Relaxed structures: Pm-3m Ni3Ge(110) on P63/mmc Ru(10-11)

4 cells of Ni3Ge(110) on 5 of Ru(10-11), with [1-1-2] along [4-51-3]; the film is strained by −2.4% and −4.2% in the plane and +3.7% along its normal. The learned potential PET-MAD placed the film on the substrate, for up to three pairs of terminations. DFT then relaxed up to 6 Å on each side of the interface, with the rest of the substrate held and the rest of the film rigid, and the same atoms of each slab alone.

The interface (20 Ge, 60 Ni and 60 Ru atoms), relaxed in r2SCAN+rVV10:
140
Lattice="-6.7479 -4.8653 0 6.7479 -4.8653 0 0 0 38.4" pbc="T T F"
Ru -5.4 -5.038 7.32
Ru -2.7 -5.038 7.32
Ru -0.001 -5.038 7.32
Ru 2.698 -5.038 7.32
Ru 5.397 -5.038 7.32
Ru -1.35 -7.259 7.605
Ru 1.349 -7.259 7.605
Ru -2.699 -2.393 7.605
Ru 0 -2.393 7.605
Ru 2.699 -2.393 7.605
Ru -0.002 -8.813 9.276
Ru -4.051 -3.947 9.276
Ru -1.352 -3.947 9.276
Ru 1.348 -3.947 9.276
Ru 4.047 -3.947 9.276
Ru -2.7 -6.187 9.581
Ru 0 -6.187 9.581
Ru 2.699 -6.187 9.581
Ru -1.35 -1.321 9.581
Ru 1.349 -1.321 9.581
Ru -1.35 -7.674 11.33
Ru 1.349 -7.674 11.33
Ru -2.7 -2.808 11.33
Ru -0.001 -2.808 11.33
Ru 2.698 -2.808 11.33
Ru -4.049 -5.054 11.667
Ru -1.35 -5.054 11.667
Ru 1.349 -5.054 11.667
Ru 4.048 -5.054 11.667
Ru -0.001 -0.188 11.667
Ru -1.35 -1.685 13.341
Ru -2.698 -6.562 13.37
Ru -0.003 -6.562 13.37
Ru 2.703 -6.553 13.357
Ru 1.344 -1.688 13.357
Ru -5.402 -3.925 13.71
Ru -2.696 -3.942 13.692
Ru -0.005 -3.942 13.692
Ru 2.702 -3.925 13.71
Ru 5.398 -3.931 13.711
Ru -4.053 -5.418 15.401
Ru -1.35 -5.441 15.432
Ru 1.352 -5.418 15.401
Ru 4.06 -5.394 15.415
Ru -0.013 -0.529 15.416
Ru 2.716 -7.644 15.735
Ru -1.351 -2.802 15.687
Ru 1.331 -2.779 15.735
Ru -2.695 -7.664 15.82
Ru -0.006 -7.664 15.82
Ru -5.394 -4.269 17.446
Ru -2.701 -4.324 17.386
Ru 0 -4.324 17.385
Ru 2.693 -4.269 17.445
Ru 5.398 -4.243 17.59
Ru 4.119 -6.567 17.675
Ru -4.121 -6.492 17.747
Ru 1.42 -6.492 17.747
Ru -0.073 -1.703 17.674
Ru -1.351 -6.494 17.922
Ni -3.868 -3.102 19.249
Ni 1.168 -3.103 19.248
Ni -1.35 -3.635 19.376
Ni 0.357 -7.877 19.494
Ni 3.689 -3.011 19.494
Ni 3.345 -5.395 19.614
Ni 0.695 -0.531 19.614
Ni -3.056 -5.335 19.711
Ni 0.355 -5.335 19.711
Ge -1.355 -1.589 20.259
Ni 5.396 -4.244 20.607
Ge -1.351 -6.617 20.717
Ge 1.951 -6.683 20.976
Ge 2.093 -1.816 20.975
Ni -4.73 -4.203 21.139
Ni 2.026 -4.201 21.141
Ni -0.062 -3.095 21.649
Ni -2.643 -3.095 21.652
Ni 0.153 -7.944 22.134
Ni 3.845 -5.561 22.09
Ni 3.892 -3.078 22.134
Ni 0.199 -0.697 22.09
Ni -2.944 -5.507 22.189
Ni 0.241 -5.507 22.19
Ni 2.081 -6.861 23.323
Ni 1.963 -1.996 23.321
Ge -1.351 -4.285 23.436
Ni -1.352 -1.944 23.437
Ni -1.352 -6.727 23.542
Ge -4.752 -4.383 23.453
Ge 2.049 -4.383 23.455
Ge 5.396 -4.354 23.486
Ni 0.368 -8.004 24.718
Ni -3.091 -5.569 24.719
Ni 0.387 -5.569 24.719
Ni 3.691 -5.588 24.713
Ni -3.051 -3.153 24.713
Ni 0.347 -3.153 24.714
Ni 3.677 -3.139 24.717
Ni 0.353 -0.723 24.713
Ge -1.352 -6.79 26.014
Ge 2.022 -6.79 26.014
Ni -4.726 -4.357 26.014
Ni -1.352 -4.357 26.014
Ni 2.022 -4.357 26.014
Ni 5.396 -4.357 26.014
Ge -1.352 -1.924 26.014
Ge 2.022 -1.924 26.014
Ni 0.335 -8.004 27.295
Ni -3.039 -5.573 27.296
Ni 0.335 -5.573 27.296
Ni 3.708 -5.573 27.296
Ni -3.039 -3.139 27.295
Ni 0.335 -3.139 27.295
Ni 3.709 -3.139 27.295
Ni 0.334 -0.708 27.296
Ni -1.351 -6.788 28.58
Ni 2.023 -6.788 28.58
Ge -4.725 -4.355 28.578
Ge -1.351 -4.355 28.578
Ge 2.023 -4.355 28.578
Ge 5.397 -4.355 28.578
Ni -1.351 -1.923 28.58
Ni 2.023 -1.923 28.58
Ni 0.335 -8.002 29.89
Ni -3.039 -5.569 29.888
Ni 0.335 -5.569 29.888
Ni 3.709 -5.569 29.888
Ni -3.038 -3.137 29.89
Ni 0.335 -3.137 29.89
Ni 3.709 -3.137 29.89
Ni 0.335 -0.704 29.888
Ge -1.351 -6.786 31.108
Ge 2.023 -6.786 31.108
Ni -4.725 -4.354 31.125
Ni -1.351 -4.354 31.125
Ni 2.023 -4.354 31.125
Ni 5.397 -4.354 31.125
Ge -1.351 -1.92 31.108
Ge 2.023 -1.92 31.108

The strained slab of Pm-3m Ni3Ge(110) alone (20 Ge and 60 Ni atoms), relaxed in r2SCAN+rVV10:
80
Lattice="-6.7479 -4.8653 0 6.7479 -4.8653 0 0 0 25.6" pbc="T T F"
Ni 0.546 -8.033 7.013
Ni -3.248 -5.576 7.014
Ni 0.545 -5.576 7.014
Ni 3.499 -5.576 7.014
Ni -3.249 -3.168 7.013
Ni 0.545 -3.168 7.013
Ni 3.499 -3.168 7.013
Ni 0.545 -0.711 7.014
Ge -1.352 -6.805 7.787
Ge -1.352 -1.94 7.787
Ni -1.352 -4.372 7.926
Ni 5.396 -4.372 7.926
Ge 2.022 -6.805 8.349
Ge 2.022 -1.94 8.349
Ni -4.726 -4.373 8.44
Ni 2.022 -4.373 8.44
Ni 0.154 -8.011 9.503
Ni -2.857 -5.6 9.503
Ni 0.153 -5.6 9.503
Ni 3.891 -5.6 9.503
Ni -2.857 -3.146 9.503
Ni 0.154 -3.146 9.503
Ni 3.891 -3.146 9.503
Ni 0.153 -0.735 9.503
Ni 2.022 -6.806 10.713
Ni 2.022 -1.941 10.713
Ge -4.726 -4.373 10.783
Ge 2.022 -4.373 10.783
Ni -1.352 -6.806 10.941
Ge -1.352 -4.373 10.903
Ge 5.396 -4.373 10.903
Ni -1.352 -1.941 10.941
Ni 0.384 -8.025 12.117
Ni -3.087 -5.587 12.117
Ni 0.384 -5.587 12.117
Ni 3.66 -5.587 12.117
Ni -3.088 -3.16 12.117
Ni 0.384 -3.16 12.117
Ni 3.66 -3.16 12.117
Ni 0.384 -0.722 12.117
Ge -1.352 -6.807 13.412
Ge 2.022 -6.807 13.412
Ni -4.726 -4.374 13.412
Ni -1.352 -4.374 13.412
Ni 2.022 -4.374 13.412
Ni 5.396 -4.374 13.412
Ge -1.352 -1.941 13.412
Ge 2.022 -1.941 13.412
Ni 0.335 -8.021 14.693
Ni -3.039 -5.59 14.694
Ni 0.334 -5.59 14.694
Ni 3.708 -5.59 14.694
Ni -3.039 -3.156 14.693
Ni 0.335 -3.156 14.693
Ni 3.709 -3.156 14.693
Ni 0.334 -0.725 14.694
Ni -1.351 -6.805 15.978
Ni 2.023 -6.805 15.978
Ge -4.725 -4.372 15.976
Ge -1.351 -4.372 15.976
Ge 2.023 -4.372 15.976
Ge 5.397 -4.372 15.976
Ni -1.351 -1.94 15.978
Ni 2.023 -1.94 15.978
Ni 0.335 -8.019 17.288
Ni -3.039 -5.586 17.286
Ni 0.335 -5.586 17.286
Ni 3.709 -5.586 17.286
Ni -3.038 -3.154 17.288
Ni 0.335 -3.154 17.288
Ni 3.709 -3.154 17.288
Ni 0.335 -0.721 17.286
Ge -1.351 -6.803 18.506
Ge 2.023 -6.803 18.506
Ni -4.725 -4.371 18.523
Ni -1.351 -4.371 18.523
Ni 2.023 -4.371 18.523
Ni 5.397 -4.371 18.523
Ge -1.351 -1.937 18.506
Ge 2.023 -1.938 18.506

The interface (20 Ge, 60 Ni and 60 Ru atoms), relaxed in r2SCAN+rVV10:
140
Lattice="-6.7479 -4.8653 0 6.7479 -4.8653 0 0 0 38.4" pbc="T T F"
Ru -5.4 -5.038 7.353
Ru -2.7 -5.038 7.353
Ru -0.001 -5.038 7.353
Ru 2.698 -5.038 7.353
Ru 5.397 -5.038 7.353
Ru -1.35 -7.259 7.638
Ru 1.349 -7.259 7.638
Ru -2.699 -2.393 7.638
Ru 0 -2.393 7.638
Ru 2.699 -2.393 7.638
Ru -0.002 -8.813 9.309
Ru -4.051 -3.947 9.309
Ru -1.352 -3.947 9.309
Ru 1.348 -3.947 9.309
Ru 4.047 -3.947 9.309
Ru -2.7 -6.187 9.614
Ru 0 -6.187 9.614
Ru 2.699 -6.187 9.614
Ru -1.35 -1.321 9.614
Ru 1.349 -1.321 9.614
Ru -1.35 -7.674 11.363
Ru 1.349 -7.674 11.363
Ru -2.7 -2.808 11.363
Ru -0.001 -2.808 11.363
Ru 2.698 -2.808 11.363
Ru -4.049 -5.054 11.7
Ru -1.35 -5.054 11.7
Ru 1.349 -5.054 11.7
Ru 4.048 -5.054 11.7
Ru -0.001 -0.188 11.7
Ru -2.7 -6.563 13.413
Ru 0.002 -6.556 13.402
Ru 2.706 -6.558 13.383
Ru -1.357 -1.693 13.382
Ru 1.346 -1.691 13.401
Ru -5.394 -3.936 13.724
Ru -2.7 -3.942 13.716
Ru -0.005 -3.936 13.724
Ru 2.699 -3.934 13.729
Ru 5.397 -3.934 13.729
Ru 1.351 -5.382 15.419
Ru 4.049 -5.352 15.435
Ru -0.003 -0.515 15.418
Ru -4.042 -5.422 15.46
Ru -1.357 -5.423 15.46
Ru -0.004 -7.654 15.814
Ru 2.705 -7.673 15.754
Ru -1.356 -2.808 15.752
Ru 1.353 -2.789 15.81
Ru -2.699 -7.663 15.879
Ru -5.409 -4.32 17.44
Ru 0.01 -4.32 17.44
Ru -2.7 -4.337 17.457
Ru 4.05 -6.578 17.645
Ru 2.701 -4.329 17.575
Ru 5.397 -4.33 17.584
Ru 1.411 -6.551 17.686
Ru -0.061 -1.688 17.68
Ru -4.118 -6.504 17.883
Ru -1.284 -6.503 17.889
Ge 4.037 -3.016 19.53
Ge 0.604 -7.876 19.606
Ni -6.018 -5.356 19.637
Ni 0.59 -5.356 19.64
Ge 0.715 -3.011 19.614
Ni -2.709 -5.36 19.692
Ni 4.033 -5.372 19.677
Ge -2.714 -3.023 19.726
Ni -1.043 -6.653 20.862
Ni 2.307 -6.636 20.858
Ni 2.338 -4.2 20.909
Ni 5.732 -4.201 20.908
Ni -0.988 -1.769 20.861
Ni 2.366 -1.787 20.859
Ni -4.412 -4.191 20.975
Ni -1.014 -4.191 20.979
Ni 0.647 -7.835 22.202
Ge -2.713 -5.414 22.23
Ge 0.66 -5.417 22.229
Ge 4.034 -5.416 22.216
Ni -2.714 -2.952 22.203
Ni 0.675 -2.969 22.203
Ni 4.035 -2.987 22.176
Ge 0.663 -0.552 22.228
Ni -1.036 -6.62 23.487
Ni 2.345 -6.619 23.491
Ni -4.398 -4.179 23.513
Ni -1.028 -4.179 23.514
Ni 2.352 -4.185 23.498
Ni 5.718 -4.185 23.497
Ni -1.023 -1.753 23.491
Ni 2.358 -1.755 23.487
Ge 0.658 -7.837 24.796
Ni -2.713 -5.408 24.794
Ni 0.659 -5.407 24.786
Ni 4.035 -5.408 24.786
Ge -2.713 -2.971 24.8
Ge 0.664 -2.972 24.796
Ge 4.035 -2.974 24.797
Ni 0.663 -0.542 24.786
Ni -1.026 -6.622 26.084
Ni 2.348 -6.622 26.084
Ni -4.4 -4.19 26.084
Ni -1.026 -4.19 26.084
Ni 2.348 -4.19 26.084
Ni 5.722 -4.19 26.084
Ni -1.026 -1.757 26.084
Ni 2.348 -1.757 26.084
Ni 0.661 -7.838 27.375
Ge -2.713 -5.405 27.361
Ge 0.661 -5.405 27.361
Ge 4.035 -5.405 27.361
Ni -2.713 -2.972 27.375
Ni 0.661 -2.972 27.375
Ni 4.035 -2.972 27.375
Ge 0.661 -0.54 27.361
Ni -1.026 -6.624 28.626
Ni 2.348 -6.624 28.626
Ni -4.4 -4.184 28.626
Ni -1.026 -4.184 28.626
Ni 2.348 -4.184 28.626
Ni 5.722 -4.184 28.626
Ni -1.026 -1.758 28.626
Ni 2.348 -1.758 28.626
Ni -2.713 -5.403 29.916
Ni 0.661 -5.403 29.916
Ni 4.035 -5.403 29.916
Ni 0.661 -0.538 29.916
Ge 0.661 -7.837 29.994
Ge -2.713 -2.972 29.994
Ge 0.661 -2.972 29.994
Ge 4.035 -2.972 29.994
Ni -1.026 -6.608 31.104
Ni 2.348 -6.608 31.104
Ni -4.399 -4.197 31.105
Ni -1.025 -4.197 31.105
Ni 2.349 -4.197 31.105
Ni 5.723 -4.197 31.105
Ni -1.026 -1.743 31.104
Ni 2.348 -1.743 31.104

The strained slab of Pm-3m Ni3Ge(110) alone (20 Ge and 60 Ni atoms), relaxed in r2SCAN+rVV10:
80
Lattice="-6.7479 -4.8653 0 6.7479 -4.8653 0 0 0 25.6" pbc="T T F"
Ge 0.662 -7.831 7.106
Ni -2.712 -5.398 7.074
Ni 0.662 -5.398 7.074
Ni 4.036 -5.398 7.074
Ge -2.712 -2.966 7.106
Ge 0.662 -2.966 7.106
Ge 4.036 -2.966 7.106
Ni 0.662 -0.533 7.074
Ni -1.025 -6.616 8.3
Ni 2.349 -6.616 8.3
Ni -4.399 -4.181 8.3
Ni -1.025 -4.181 8.3
Ni 2.349 -4.181 8.3
Ni 5.723 -4.181 8.3
Ni -1.025 -1.751 8.3
Ni 2.349 -1.751 8.3
Ni 0.662 -7.831 9.629
Ge -2.712 -5.399 9.635
Ge 0.662 -5.399 9.635
Ge 4.036 -5.399 9.635
Ni -2.712 -2.966 9.629
Ni 0.662 -2.966 9.629
Ni 4.036 -2.966 9.629
Ge 0.662 -0.533 9.635
Ni -1.025 -6.615 10.904
Ni 2.349 -6.615 10.904
Ni -4.399 -4.183 10.904
Ni -1.025 -4.183 10.904
Ni 2.349 -4.183 10.904
Ni 5.723 -4.183 10.904
Ni -1.025 -1.75 10.904
Ni 2.349 -1.75 10.904
Ge 0.662 -7.832 12.214
Ni -2.712 -5.4 12.195
Ni 0.662 -5.4 12.195
Ni 4.036 -5.4 12.195
Ge -2.712 -2.967 12.214
Ge 0.662 -2.967 12.214
Ge 4.036 -2.967 12.214
Ni 0.662 -0.534 12.195
Ni -1.025 -6.617 13.486
Ni 2.349 -6.617 13.486
Ni -4.399 -4.184 13.486
Ni -1.025 -4.184 13.486
Ni 2.349 -4.184 13.486
Ni 5.723 -4.184 13.486
Ni -1.025 -1.751 13.486
Ni 2.349 -1.751 13.486
Ni 0.662 -7.832 14.777
Ge -2.712 -5.399 14.763
Ge 0.662 -5.399 14.763
Ge 4.036 -5.399 14.763
Ni -2.712 -2.966 14.777
Ni 0.662 -2.966 14.777
Ni 4.036 -2.966 14.777
Ge 0.662 -0.534 14.763
Ni -1.025 -6.618 16.029
Ni 2.349 -6.618 16.029
Ni -4.399 -4.179 16.028
Ni -1.025 -4.179 16.028
Ni 2.349 -4.179 16.028
Ni 5.723 -4.179 16.028
Ni -1.025 -1.753 16.029
Ni 2.349 -1.753 16.029
Ni -2.712 -5.397 17.318
Ni 0.662 -5.397 17.318
Ni 4.036 -5.397 17.318
Ni 0.662 -0.532 17.318
Ge 0.662 -7.831 17.396
Ge -2.712 -2.966 17.396
Ge 0.662 -2.966 17.396
Ge 4.036 -2.966 17.396
Ni -1.025 -6.603 18.506
Ni 2.349 -6.603 18.506
Ni -4.398 -4.191 18.508
Ni -1.024 -4.191 18.508
Ni 2.35 -4.191 18.508
Ni 5.724 -4.191 18.508
Ni -1.025 -1.737 18.506
Ni 2.349 -1.737 18.506
